Relaxed point defects in HgTl7Ru8O28 (R-3m)

Each is one defect in a periodic cell, named by the atoms that it adds and removes. Nearby atoms may have rearranged, and its site needn't be the most stable one. Unless it was free, the lattice is the bulk crystal's, which may come from another functional.

One O vacancy (Hg3O83Ru24Tl21, net moment 0.4 μB), relaxed in r2SCAN:
131
Lattice="0 -4.1654 11.725 0 -8.381 -11.7429 10.8919 10.4385 -11.716" pbc="T T T"
Tl 9.092 1.008 -20.573
O 9.425 1.224 -18.003
Ru 5.441 -3.164 -17.592
O 5.809 -3.373 -15.69
O 9.426 2.887 -15.683
O 7.249 -0.035 -15.399
Tl 3.627 -4.201 -14.636
Tl 5.436 -1.068 -14.633
Tl 9.073 -1.071 -14.636
Tl 7.265 2.072 -14.627
Tl 9.094 5.213 -14.627
O 7.242 -2.518 -13.656
O 9.442 1.22 -13.664
O 3.634 -4.647 -12.255
O 5.869 -0.817 -12.19
O 8.653 -0.827 -12.242
O 7.258 1.627 -12.246
O 9.505 5.462 -12.203
Ru 1.822 -5.251 -11.762
Ru 9.07 1.023 -11.753
Ru 7.253 -2.112 -11.739
Hg 7.272 4.163 -11.709
O 9.53 2.849 -11.374
O 5.87 -3.412 -11.284
O 8.643 -3.399 -11.291
O 2.318 -5.536 -9.943
O 8.574 0.737 -9.934
O 5.1 -5.496 -9.832
O 7.237 -1.715 -9.807
O 5.792 0.777 -9.823
O 9.46 7.107 -9.815
O 0 -8.413 -9.593
O 3.655 -2.102 -9.577
O 7.237 4.171 -9.568
Ru 3.646 -6.298 -8.808
Tl 5.442 -3.143 -8.84
Tl 3.655 -0.022 -8.85
Ru 7.246 -0.025 -8.799
Tl 9.176 3.061 -8.776
O 7.27 -4.19 -8.094
O 3.672 -4.638 -7.762
O 5.792 -0.852 -7.772
O 7.22 1.635 -7.753
O 2.265 -7.123 -7.736
O 8.627 -0.85 -7.727
O 9.487 5.498 -7.707
O 1.466 -9.215 -6.287
O 0 -6.806 -6.251
O 5.108 -2.948 -6.272
O 3.636 -0.383 -6.31
O 5.784 3.325 -6.263
O 7.256 5.89 -6.301
O 2.327 -2.848 -6.193
O 8.565 3.425 -6.184
Ru 0 -10.46 -5.876
Ru 1.828 -7.339 -5.865
Ru 3.644 -4.191 -5.856
Tl 7.257 -4.194 -5.877
Ru 5.451 -1.056 -5.858
Ru 9.064 -1.066 -5.856
Ru 1.826 -1.034 -5.856
Tl 3.635 2.079 -5.868
Ru 7.248 2.082 -5.847
Ru 9.066 5.239 -5.847
O 3.643 -7.983 -5.397
O 2.265 -5.488 -5.448
O 5.091 -5.447 -5.427
O 7.249 -1.71 -5.388
O 5.801 0.826 -5.418
O 8.627 0.785 -5.439
O 9.437 7.115 -5.403
O 0 -10.076 -3.95
O 1.466 -7.552 -3.967
O 5.083 -1.266 -3.956
O 3.654 -3.807 -3.927
O 2.202 -1.208 -3.947
O 7.238 2.466 -3.918
O 8.69 5.065 -3.938
O 3.643 2.073 -3.665
O 0 -4.168 -3.619
Ru 0 -8.375 -2.949
Tl 1.798 -5.226 -2.911
Tl 0 -2.099 -2.908
Ru 3.636 -2.093 -2.932
Tl 1.819 1.037 -2.902
Tl 5.456 1.04 -2.9
Ru 7.255 4.181 -2.923
O 3.61 -6.252 -2.15
O 7.282 0.021 -2.141
O 0 -6.673 -1.964
O 1.45 -9.219 -1.948
O 2.2 -2.906 -1.907
O 5.066 -2.915 -1.905
O 3.65 -0.41 -1.922
O 5.826 3.358 -1.896
O 8.691 3.367 -1.898
O 1.387 -4.977 -0.487
O 0 -2.526 -0.484
O 2.239 1.281 -0.508
O 5.023 1.291 -0.456
Hg 0 -12.538 -0.015
Ru 0 -6.272 -0.028
Hg 3.62 -6.275 0.007
Ru 1.813 -3.132 -0.011
Ru 5.441 -3.138 -0.01
Ru 3.639 -0.004 -0.005
Ru 5.451 3.135 -0.001
Ru 9.079 3.142 -0.002
O 1.362 -7.59 0.342
O 0 -10.003 0.378
O 2.249 -1.292 0.443
O 5.022 -1.304 0.45
O 3.623 -3.735 0.463
O 7.269 2.538 0.472
O 0 -5.763 1.836
O 1.432 -3.331 1.901
O 3.655 0.392 1.927
Tl 0 -10.339 2.926
Tl 1.716 -7.378 2.94
Ru 0 -4.156 2.931
Tl 1.8 -1.05 2.886
Tl 5.449 -1.035 2.894
Tl 7.237 2.086 2.884
O 3.621 -2.082 3.64
O 0 -2.449 3.938
O 1.405 -4.94 4.009
O 5.1 1.256 3.962
Tl 0 -8.353 5.703
O 0 -5.782 6.328
O 1.455 -3.323 6.314
O 0 -4.191 9.563
